Relaxed structures: amorphous Si0.8B0.2O1.63N0.18 on GaN

The learned potential PET-MAD made the insulator by melting and quenching. DFT then relaxed each cell, the stacks only partly.

A periodic stack with two interfaces, and hydrogen caps where the channel is cut (B9Ga120H18N129O81Si36), relaxed in r2SCAN:
393
Lattice="9.5674 5.5237 0 -9.5674 5.5237 0 0 0 47.3598" pbc="T T T"
Ga -6.364 5.48 0.018
Ga -1.437 8.343 0
Ga 1.474 8.331 0.043
Ga -1.573 2.798 0.066
Ga -0.034 5.482 0.102
Ga 6.407 5.503 0.103
Ga 4.807 2.854 0.164
N 3.178 7.379 0.414
N -3.16 1.841 0.629
N 0.038 1.892 0.641
N 3.209 1.862 0.551
N 1.629 4.632 0.622
N -3.122 7.452 0.574
N -1.518 10.164 0.64
N -8.001 4.621 0.694
N -4.788 4.589 0.68
N -1.676 4.611 0.689
N 4.789 4.647 0.761
N 0.001 7.287 0.755
Ga 3.19 7.364 2.505
Ga -3.186 1.847 2.583
Ga 0.009 1.843 2.575
Ga 3.178 1.841 2.569
Ga -4.786 4.595 2.591
Ga -1.611 4.602 2.616
Ga 1.607 4.607 2.566
Ga -3.169 7.374 2.579
Ga 0.001 7.353 2.65
Ga -1.575 10.135 2.583
Ga 1.582 10.132 2.603
Ga 4.779 4.617 2.656
N 0 0 3.237
N -4.784 2.762 3.237
N -1.595 2.762 3.237
N 1.595 2.762 3.237
N 4.784 2.762 3.237
N -6.378 5.524 3.237
N -3.189 5.524 3.237
N 0 5.524 3.237
N 3.189 5.524 3.237
N 6.378 5.524 3.237
N -1.595 8.286 3.237
N 1.595 8.286 3.237
Ga 0 0 5.194
Ga -4.784 2.762 5.194
Ga -1.595 2.762 5.194
Ga 1.595 2.762 5.194
Ga 4.784 2.762 5.194
Ga -6.378 5.524 5.194
Ga -3.189 5.524 5.194
Ga 0 5.524 5.194
Ga 3.189 5.524 5.194
Ga 6.378 5.524 5.194
Ga -1.595 8.286 5.194
Ga 1.595 8.286 5.194
N -3.189 1.841 5.835
N 0 1.841 5.835
N 3.189 1.841 5.835
N -7.973 4.603 5.835
N -4.784 4.603 5.835
N -1.595 4.603 5.835
N 1.595 4.603 5.835
N 4.784 4.603 5.835
N 7.973 4.603 5.835
N -3.189 7.365 5.835
N 0 7.365 5.835
N 3.189 7.365 5.835
Ga -3.189 1.841 7.792
Ga 0 1.841 7.792
Ga 3.189 1.841 7.792
Ga -7.973 4.603 7.792
Ga -4.784 4.603 7.792
Ga -1.595 4.603 7.792
Ga 1.595 4.603 7.792
Ga 4.784 4.603 7.792
Ga 7.973 4.603 7.792
Ga -3.189 7.365 7.792
Ga 0 7.365 7.792
Ga 3.189 7.365 7.792
N 0 0 8.432
N -4.784 2.762 8.432
N -1.595 2.762 8.432
N 1.595 2.762 8.432
N 4.784 2.762 8.432
N -6.378 5.524 8.432
N -3.189 5.524 8.432
N 0 5.524 8.432
N 3.189 5.524 8.432
N 6.378 5.524 8.432
N -1.595 8.286 8.432
N 1.595 8.286 8.432
Ga 0 0 10.389
Ga -4.784 2.762 10.389
Ga -1.595 2.762 10.389
Ga 1.595 2.762 10.389
Ga 4.784 2.762 10.389
Ga -6.378 5.524 10.389
Ga -3.189 5.524 10.389
Ga 0 5.524 10.389
Ga 3.189 5.524 10.389
Ga 6.378 5.524 10.389
Ga -1.595 8.286 10.389
Ga 1.595 8.286 10.389
N -3.189 1.841 11.029
N 0 1.841 11.029
N 3.189 1.841 11.029
N -7.973 4.603 11.029
N -4.784 4.603 11.029
N -1.595 4.603 11.029
N 1.595 4.603 11.029
N 4.784 4.603 11.029
N 7.973 4.603 11.029
N -3.189 7.365 11.029
N 0 7.365 11.029
N 3.189 7.365 11.029
H -3.189 1.841 12.049
H 0 1.841 12.049
H 3.189 1.841 12.049
H -7.973 4.603 12.049
H -1.595 4.603 12.049
H 4.784 4.603 12.049
H -3.189 7.365 12.049
H 0 7.365 12.049
H 3.189 7.365 12.049
H -3.189 1.841 16.009
H 0 1.841 16.009
H 3.189 1.841 16.009
H -7.973 4.603 16.009
H -1.595 4.603 16.009
H 4.784 4.603 16.009
H -3.189 7.365 16.009
H 0 7.365 16.009
H 3.189 7.365 16.009
N -3.189 1.841 17.029
N 0 1.841 17.029
N 3.189 1.841 17.029
N -7.973 4.603 17.029
N -4.784 4.603 17.029
N -1.595 4.603 17.029
N 1.595 4.603 17.029
N 4.784 4.603 17.029
N 7.973 4.603 17.029
N -3.189 7.365 17.029
N 0 7.365 17.029
N 3.189 7.365 17.029
Ga 0 0 17.669
Ga -4.784 2.762 17.669
Ga -1.595 2.762 17.669
Ga 1.595 2.762 17.669
Ga 4.784 2.762 17.669
Ga -6.378 5.524 17.669
Ga -3.189 5.524 17.669
Ga 0 5.524 17.669
Ga 3.189 5.524 17.669
Ga 6.378 5.524 17.669
Ga -1.595 8.286 17.669
Ga 1.595 8.286 17.669
N 0 0 19.626
N -4.784 2.762 19.626
N -1.595 2.762 19.626
N 1.595 2.762 19.626
N 4.784 2.762 19.626
N -6.378 5.524 19.626
N -3.189 5.524 19.626
N 0 5.524 19.626
N 3.189 5.524 19.626
N 6.378 5.524 19.626
N -1.595 8.286 19.626
N 1.595 8.286 19.626
Ga -3.189 1.841 20.266
Ga 0 1.841 20.266
Ga 3.189 1.841 20.266
Ga -7.973 4.603 20.266
Ga -4.784 4.603 20.266
Ga -1.595 4.603 20.266
Ga 1.595 4.603 20.266
Ga 4.784 4.603 20.266
Ga 7.973 4.603 20.266
Ga -3.189 7.365 20.266
Ga 0 7.365 20.266
Ga 3.189 7.365 20.266
N -3.189 1.841 22.223
N 0 1.841 22.223
N 3.189 1.841 22.223
N -7.973 4.603 22.223
N -4.784 4.603 22.223
N -1.595 4.603 22.223
N 1.595 4.603 22.223
N 4.784 4.603 22.223
N 7.973 4.603 22.223
N -3.189 7.365 22.223
N 0 7.365 22.223
N 3.189 7.365 22.223
Ga 0 0 22.863
Ga -4.784 2.762 22.863
Ga -1.595 2.762 22.863
Ga 1.595 2.762 22.863
Ga 4.784 2.762 22.863
Ga -6.378 5.524 22.863
Ga -3.189 5.524 22.863
Ga 0 5.524 22.863
Ga 3.189 5.524 22.863
Ga 6.378 5.524 22.863
Ga -1.595 8.286 22.863
Ga 1.595 8.286 22.863
N 0 0 24.82
N -4.784 2.762 24.82
N -1.595 2.762 24.82
N 1.595 2.762 24.82
N 4.784 2.762 24.82
N -6.378 5.524 24.82
N -3.189 5.524 24.82
N 0 5.524 24.82
N 3.189 5.524 24.82
N 6.378 5.524 24.82
N -1.595 8.286 24.82
N 1.595 8.286 24.82
Ga -3.182 7.351 25.428
Ga 3.184 7.352 25.379
Ga -1.579 10.133 25.373
Ga -0.019 1.843 25.498
Ga -7.979 4.61 25.486
Ga -4.793 4.61 25.458
Ga -1.593 4.622 25.516
Ga 1.603 4.594 25.523
Ga 4.766 4.611 25.468
Ga -6.368 7.357 25.45
Ga 0.006 7.37 25.503
Ga 6.369 7.356 25.487
N 3.152 7.276 27.248
N -1.513 10.156 27.232
N -7.982 4.625 27.435
N -4.825 4.587 27.378
N -3.153 7.324 27.37
N -6.291 7.354 27.408
N -0.067 1.888 27.493
N 1.621 4.517 27.527
N 4.74 4.596 27.455
N -1.596 4.68 27.491
N 6.304 7.293 27.476
N 0.019 7.416 27.519
Ga 6.442 5.384 27.948
Ga -4.697 8.271 27.928
Ga 4.652 8.283 27.95
Ga -1.643 8.37 27.93
Ga 1.636 2.61 28.036
Ga 1.721 8.316 27.974
Ga 0.003 0.037 28.144
Ga -1.705 2.811 28.122
Ga -3.287 5.504 28.123
Ga -6.384 5.53 28.216
Ga 0.043 5.541 28.188
Ga 3.161 5.566 28.159
O 3.267 8.775 29.348
O -2.881 9.341 29.268
O -7.716 6.392 29.412
O -4.42 6.037 29.612
O -2.529 3.355 29.654
O 8.596 5.553 29.718
O 0.692 5.885 29.843
O 3.342 6.211 29.875
Si -1.824 9.916 30.426
Si 3.523 7.665 30.578
O -0.875 8.623 30.726
O -2.224 6.428 30.833
O 2.95 2.541 30.901
O 5.107 7.62 30.898
Si 1.978 1.195 31.045
Si -3.131 3.013 31.118
Si -3.751 5.905 31.116
O -0.243 4.026 31.295
Si 0.724 5.315 31.368
O 0.528 1.589 31.591
O 6.815 4.951 31.579
O -3.758 4.405 31.659
O -6.985 5.374 31.767
Si -1.256 7.388 31.751
O 2.598 8.233 31.789
O 2.196 4.855 31.965
N -2.065 2.305 32.202
Si 3.165 3.547 32.222
O 0.034 6.544 32.227
O -4.409 6.732 32.327
Si -0.392 2.777 32.36
B 5.715 4.969 32.411
N 4.855 3.809 32.527
Si 2.136 9.566 32.655
O 0.514 9.697 32.841
O -2.214 8.022 32.9
O 5.599 6.05 33.207
Si -3.836 7.97 33.206
O 2.703 2.557 33.391
Si 6.981 6.895 33.537
O 8.115 5.785 33.827
N 0.068 3.097 33.889
Si -0.022 10.646 34.08
O 2.699 9.397 34.162
Si 1.397 2.287 34.38
O -8.42 6.177 34.358
O -2.974 2.221 34.82
O -3.936 7.774 34.798
O -0.242 9.729 35.373
Si -6.436 4 35.748
O 2.134 2.474 35.815
O -6.043 5.57 35.939
O 0.385 7.251 35.866
O 4.203 8.3 35.865
Si -3.762 2.769 36.107
O -0.762 5.232 36.39
Si -3.742 7.852 36.417
Si 0.377 8.771 36.481
O 6.22 3.919 36.717
Si -6.543 6.955 36.652
N -3.315 4.131 36.774
B 0.033 6.262 36.752
O -2.698 6.794 37.038
N 1.946 9.232 37.014
O -5.175 7.676 37.129
Si -2.196 5.193 37.205
O 6.15 6.798 37.17
Si 5.893 5.117 37.706
O -0.633 8.804 37.759
O -7.466 6.686 37.938
O 0.363 6.448 38.096
B 7.227 6.775 38.18
O -1.496 2.215 38.434
O 4.463 4.985 38.392
O 7.131 5.519 38.715
Si 2.306 9.186 38.733
O -1.731 4.818 38.777
Si -0.186 7.744 38.917
O 3.662 8.322 38.9
O 0.612 3.524 39.165
B -7.169 6.381 39.226
Si -1 3.497 39.331
O -7.015 5.067 39.55
B 3.878 5.38 39.586
O 1.115 8.45 39.591
O -1.45 7.404 39.854
B 4.476 7.837 39.875
O 2.509 1.88 40.139
O 2.917 4.58 40.108
Si 1.846 3.37 40.21
O 4.345 6.507 40.221
O -4.142 3.127 40.428
N -1.464 3.222 40.992
Si -1.784 6.621 41.238
O -2.895 5.412 41.307
Si -3.049 3.779 41.428
O 1.135 3.498 41.652
O -0.274 6.106 41.669
O -2.454 7.772 42.161
Si -0.321 3.197 42.271
O -3.487 3.312 42.934
O -0.192 1.817 43.097
Si 0.326 5.778 43.166
O 3.203 3.035 43.428
O 5.671 4.173 43.403
N -0.617 4.372 43.529
O -7.213 6.376 43.465
B -6.147 7.217 43.549
Si -2.683 8.643 43.486
O 1.823 5.282 43.589
O -4.879 6.747 43.767
O -1.294 9.403 43.821
O 4.798 6.579 43.917
O 0.144 7.193 43.884
O 1.328 9.536 43.855
Si -3.701 2.254 44.154
O 7.222 6.863 44.278
Si 0.054 8.706 44.357
Si 2.485 4.056 44.459
Si -0.784 1.538 44.563
Si 5.141 5.137 44.617
Si -7.858 5.418 44.587
B -3.918 6.674 44.743
O -2.915 7.635 44.77
B -0.687 4.232 44.949
N 0.251 0.486 45.381
O 1.53 3.191 45.445
O -4.074 2.974 45.538
O -1.038 2.973 45.534
N 3.704 4.689 45.48
O 6.298 5.024 45.74
O -6.732 5.085 45.672
O -0.453 5.318 45.703
O -3.936 5.737 45.692
O 0.034 8.667 46.01
Ga 0.054 0.055 47.246
Ga -4.722 2.808 47.23
Ga 3.248 5.455 47.204
Ga 1.594 2.819 47.251
Ga -3.236 5.561 47.35

A periodic stack with two interfaces, and hydrogen caps where the channel is cut (B9Ga120H18N129O81Si36), relaxed in r2SCAN:
393
Lattice="9.5674 5.5237 0 -9.5674 5.5237 0 0 0 48.7421" pbc="T T T"
Ga -1.638 2.715 0.034
Ga -0.003 11.003 0.013
Ga -1.574 8.293 0.085
Ga -4.763 2.773 0.151
N 1.589 4.614 0.537
N 0.018 1.853 0.559
N -1.681 4.583 0.551
N 4.72 4.589 0.617
N -3.202 7.389 0.62
N -4.827 4.601 0.734
N 7.969 4.608 0.683
N -6.344 7.293 0.652
N 0.011 7.344 0.707
N 6.388 7.252 0.663
N 3.167 7.414 0.668
N 1.561 10.079 0.691
Ga 1.597 4.607 2.544
Ga 0.008 1.841 2.562
Ga -4.793 4.614 2.622
Ga -1.615 4.606 2.555
Ga 4.775 4.602 2.574
Ga 7.973 4.608 2.603
Ga -6.365 7.349 2.584
Ga 6.383 7.341 2.604
Ga -3.196 7.368 2.574
Ga 0.009 7.368 2.616
Ga 3.178 7.376 2.604
Ga 1.597 10.117 2.601
N 0 0 3.237
N -4.784 2.762 3.237
N -1.595 2.762 3.237
N 1.595 2.762 3.237
N 4.784 2.762 3.237
N -6.378 5.524 3.237
N -3.189 5.524 3.237
N 0 5.524 3.237
N 3.189 5.524 3.237
N 6.378 5.524 3.237
N -1.595 8.286 3.237
N 1.595 8.286 3.237
Ga 0 0 5.194
Ga -4.784 2.762 5.194
Ga -1.595 2.762 5.194
Ga 1.595 2.762 5.194
Ga 4.784 2.762 5.194
Ga -6.378 5.524 5.194
Ga -3.189 5.524 5.194
Ga 0 5.524 5.194
Ga 3.189 5.524 5.194
Ga 6.378 5.524 5.194
Ga -1.595 8.286 5.194
Ga 1.595 8.286 5.194
N -3.189 1.841 5.835
N 0 1.841 5.835
N 3.189 1.841 5.835
N -7.973 4.603 5.835
N -4.784 4.603 5.835
N -1.595 4.603 5.835
N 1.595 4.603 5.835
N 4.784 4.603 5.835
N 7.973 4.603 5.835
N -3.189 7.365 5.835
N 0 7.365 5.835
N 3.189 7.365 5.835
Ga -3.189 1.841 7.792
Ga 0 1.841 7.792
Ga 3.189 1.841 7.792
Ga -7.973 4.603 7.792
Ga -4.784 4.603 7.792
Ga -1.595 4.603 7.792
Ga 1.595 4.603 7.792
Ga 4.784 4.603 7.792
Ga 7.973 4.603 7.792
Ga -3.189 7.365 7.792
Ga 0 7.365 7.792
Ga 3.189 7.365 7.792
N 0 0 8.432
N -4.784 2.762 8.432
N -1.595 2.762 8.432
N 1.595 2.762 8.432
N 4.784 2.762 8.432
N -6.378 5.524 8.432
N -3.189 5.524 8.432
N 0 5.524 8.432
N 3.189 5.524 8.432
N 6.378 5.524 8.432
N -1.595 8.286 8.432
N 1.595 8.286 8.432
Ga 0 0 10.389
Ga -4.784 2.762 10.389
Ga -1.595 2.762 10.389
Ga 1.595 2.762 10.389
Ga 4.784 2.762 10.389
Ga -6.378 5.524 10.389
Ga -3.189 5.524 10.389
Ga 0 5.524 10.389
Ga 3.189 5.524 10.389
Ga 6.378 5.524 10.389
Ga -1.595 8.286 10.389
Ga 1.595 8.286 10.389
N -3.189 1.841 11.029
N 0 1.841 11.029
N 3.189 1.841 11.029
N -7.973 4.603 11.029
N -4.784 4.603 11.029
N -1.595 4.603 11.029
N 1.595 4.603 11.029
N 4.784 4.603 11.029
N 7.973 4.603 11.029
N -3.189 7.365 11.029
N 0 7.365 11.029
N 3.189 7.365 11.029
H -3.189 1.841 12.049
H 0 1.841 12.049
H 3.189 1.841 12.049
H -7.973 4.603 12.049
H -1.595 4.603 12.049
H 4.784 4.603 12.049
H -3.189 7.365 12.049
H 0 7.365 12.049
H 3.189 7.365 12.049
H -3.189 1.841 16.009
H 0 1.841 16.009
H 3.189 1.841 16.009
H -7.973 4.603 16.009
H -1.595 4.603 16.009
H 4.784 4.603 16.009
H -3.189 7.365 16.009
H 0 7.365 16.009
H 3.189 7.365 16.009
N -3.189 1.841 17.029
N 0 1.841 17.029
N 3.189 1.841 17.029
N -7.973 4.603 17.029
N -4.784 4.603 17.029
N -1.595 4.603 17.029
N 1.595 4.603 17.029
N 4.784 4.603 17.029
N 7.973 4.603 17.029
N -3.189 7.365 17.029
N 0 7.365 17.029
N 3.189 7.365 17.029
Ga 0 0 17.669
Ga -4.784 2.762 17.669
Ga -1.595 2.762 17.669
Ga 1.595 2.762 17.669
Ga 4.784 2.762 17.669
Ga -6.378 5.524 17.669
Ga -3.189 5.524 17.669
Ga 0 5.524 17.669
Ga 3.189 5.524 17.669
Ga 6.378 5.524 17.669
Ga -1.595 8.286 17.669
Ga 1.595 8.286 17.669
N 0 0 19.626
N -4.784 2.762 19.626
N -1.595 2.762 19.626
N 1.595 2.762 19.626
N 4.784 2.762 19.626
N -6.378 5.524 19.626
N -3.189 5.524 19.626
N 0 5.524 19.626
N 3.189 5.524 19.626
N 6.378 5.524 19.626
N -1.595 8.286 19.626
N 1.595 8.286 19.626
Ga -3.189 1.841 20.266
Ga 0 1.841 20.266
Ga 3.189 1.841 20.266
Ga -7.973 4.603 20.266
Ga -4.784 4.603 20.266
Ga -1.595 4.603 20.266
Ga 1.595 4.603 20.266
Ga 4.784 4.603 20.266
Ga 7.973 4.603 20.266
Ga -3.189 7.365 20.266
Ga 0 7.365 20.266
Ga 3.189 7.365 20.266
N -3.189 1.841 22.223
N 0 1.841 22.223
N 3.189 1.841 22.223
N -7.973 4.603 22.223
N -4.784 4.603 22.223
N -1.595 4.603 22.223
N 1.595 4.603 22.223
N 4.784 4.603 22.223
N 7.973 4.603 22.223
N -3.189 7.365 22.223
N 0 7.365 22.223
N 3.189 7.365 22.223
Ga 0 0 22.863
Ga -4.784 2.762 22.863
Ga -1.595 2.762 22.863
Ga 1.595 2.762 22.863
Ga 4.784 2.762 22.863
Ga -6.378 5.524 22.863
Ga -3.189 5.524 22.863
Ga 0 5.524 22.863
Ga 3.189 5.524 22.863
Ga 6.378 5.524 22.863
Ga -1.595 8.286 22.863
Ga 1.595 8.286 22.863
N 0 0 24.82
N -4.784 2.762 24.82
N -1.595 2.762 24.82
N 1.595 2.762 24.82
N 4.784 2.762 24.82
N -6.378 5.524 24.82
N -3.189 5.524 24.82
N 0 5.524 24.82
N 3.189 5.524 24.82
N 6.378 5.524 24.82
N -1.595 8.286 24.82
N 1.595 8.286 24.82
Ga -3.186 1.85 25.417
Ga -4.789 4.595 25.442
Ga 1.61 4.595 25.431
Ga 4.789 4.602 25.438
Ga -3.192 7.367 25.434
Ga 0.006 7.384 25.445
Ga 0 1.846 25.494
Ga -7.977 4.616 25.459
Ga -1.609 4.578 25.473
Ga 7.968 4.619 25.515
Ga -6.371 7.367 25.478
Ga 3.197 7.376 25.497
N -3.124 1.878 27.281
N 4.794 4.594 27.34
N -3.165 7.351 27.342
N -4.794 4.597 27.36
N 1.592 4.601 27.382
N -7.987 4.666 27.425
N 0.026 7.387 27.435
N 0.03 1.871 27.455
N -6.352 7.368 27.464
N 3.186 7.403 27.462
N -1.594 4.557 27.577
N 7.973 4.644 27.585
Ga 0.018 5.529 27.809
Ga 4.824 2.799 28.017
Ga -6.343 5.511 27.964
Ga -3.228 5.523 27.976
Ga 3.209 5.513 28.033
Ga 0.023 0.081 28.13
Ga 1.627 2.789 28.107
Ga 6.305 5.633 28.058
Ga 4.885 8.179 28.129
Ga -1.599 8.271 28.069
Ga 1.614 8.337 28.085
Ga -1.623 2.632 28.196
O 5.182 6.485 29.307
O -3.983 3.489 29.634
O -1.709 1.562 29.744
O 3.038 5.211 29.809
O -1.745 7.832 29.826
O -4.385 8.405 29.803
O 1.427 8.803 29.84
O 1.645 2.839 29.894
O -3.604 5.948 29.898
O -6.121 5.019 30.07
O -8.535 5.892 30.289
Si -3.199 7.537 30.421
Si -4.52 4.681 30.514
Si 4.269 5.945 30.54
Si -7.66 4.536 30.692
Si 1.195 1.911 31.105
Si -1.652 1.625 31.401
O 5.327 5.134 31.441
O 3.667 7.162 31.416
O -0.238 2.38 31.667
O 8.103 5.662 32.018
O -3.114 7.497 32.014
O -2.89 2.385 32.125
O -4.294 4.603 32.072
O 2.247 1.74 32.327
O 1.917 9.84 32.259
O 4.245 3.279 32.827
Si 5.083 4.643 32.97
Si 3.418 7.112 33.039
Si -3.8 3.367 33.073
O 1.68 4.12 33.19
B -3.025 7.087 33.248
O 1.835 7.441 33.228
Si 2.757 2.928 33.383
O -0.371 9.258 33.434
Si 8.078 4.96 33.51
Si 1.233 8.945 33.482
O 6.533 4.408 33.642
O 4.053 5.732 33.631
O 4.392 8.259 33.615
O -0.783 5.171 33.724
O -3.017 3.923 34.317
Si 0.49 4.337 34.335
N -2.907 6.627 34.432
Si -2.078 5.191 34.727
O 8.345 5.992 34.691
O 3.064 2.637 34.937
O 1.888 9.316 34.881
N -0.011 2.938 34.983
O 1.149 5.472 35.352
O -8.371 6.174 35.51
Si -0.216 1.456 35.597
Si -7.412 4.99 35.919
O -5.821 5.355 35.936
O -1.7 4.981 36.275
O -4.187 8.611 36.317
Si 3.743 3.063 36.362
N 3.216 4.564 36.88
Si 1.645 5.26 36.86
B -3.343 7.708 36.921
O -0.737 1.359 37.158
O 5.139 6.734 37.242
O -2.068 8.085 37.223
Si -5.352 6.066 37.339
O -3.802 6.481 37.342
O -7.72 4.514 37.43
O -6.227 7.434 37.438
O 0.506 4.486 37.688
Si -1.094 4.749 37.753
Si 3.799 5.898 37.766
N 2.246 6.624 37.76
B -1.131 7.436 37.984
O 0.037 8.1 38.19
B -6.82 4.317 38.449
O -1.669 3.45 38.521
O -1.313 6.173 38.515
B 5.667 6.375 38.494
Si -1.317 1.852 38.575
O -5.687 5.07 38.569
Si 1.453 7.653 38.863
O 6.881 6.609 38.976
O 4.659 5.668 39.163
O 2.488 8.835 39.298
O -0.365 1.422 39.842
O 1.129 7.073 40.312
O 0.106 5.039 40.77
B 0.216 6.391 41.003
Si -0.23 1.672 41.437
O 1.091 2.664 41.694
N -1.307 2.944 41.969
Si 0.131 3.959 41.959
O -0.487 7.023 41.998
O -0.074 0.323 42.342
O -2.262 5.326 42.901
O -3.953 3.057 42.99
Si -2.432 3.687 43
Si -0.91 6.19 43.337
N 0.325 4.878 43.391
Si -0.152 10.908 43.909
O -1.282 9.759 44.016
Si -4.696 2.943 44.445
O -1.921 3.496 44.542
N -1.048 7.339 44.648
B -1.829 8.66 44.6
O 1.2 10.309 44.617
O -0.561 1.214 44.709
O 2.72 3.72 44.708
O 3.394 7.824 44.685
Si 1.271 4.491 44.752
O -4.708 4.482 44.916
O -3.097 8.786 45.133
O 1.586 5.997 45.228
O -5.703 6.884 45.168
O 5.844 7.453 45.321
Si -0.914 2.605 45.389
O 0.349 3.533 45.724
Si 3.346 2.723 45.843
Si 2.568 7.084 45.886
Si -5.232 5.549 46.007
B 5.949 3.905 46.223
Si 1.454 10.013 46.224
Si -0.359 7.324 46.253
B -3.256 2.461 46.465
N 1.322 8.193 46.579
O 4.685 3.355 46.699
O -1.839 2.361 46.794
N -6.586 4.934 46.854
O 6.453 4.934 46.914
O 2.293 2.519 47.011
O -0.319 5.884 46.969
O 3.451 6.307 46.979
O -1.329 8.327 47.042
O 0.252 10.763 46.981
O -4.102 6.038 47.066
O -4.004 3.19 47.279
Ga 1.673 2.733 48.707
Ga 4.754 2.744 48.713
Ga -6.422 5.426 48.704
Ga 6.361 5.41 48.706
Ga -3.332 5.535 48.666
Ga -0.063 5.533 48.736
Ga 3.196 5.607 48.687
Ga 1.551 8.27 48.717
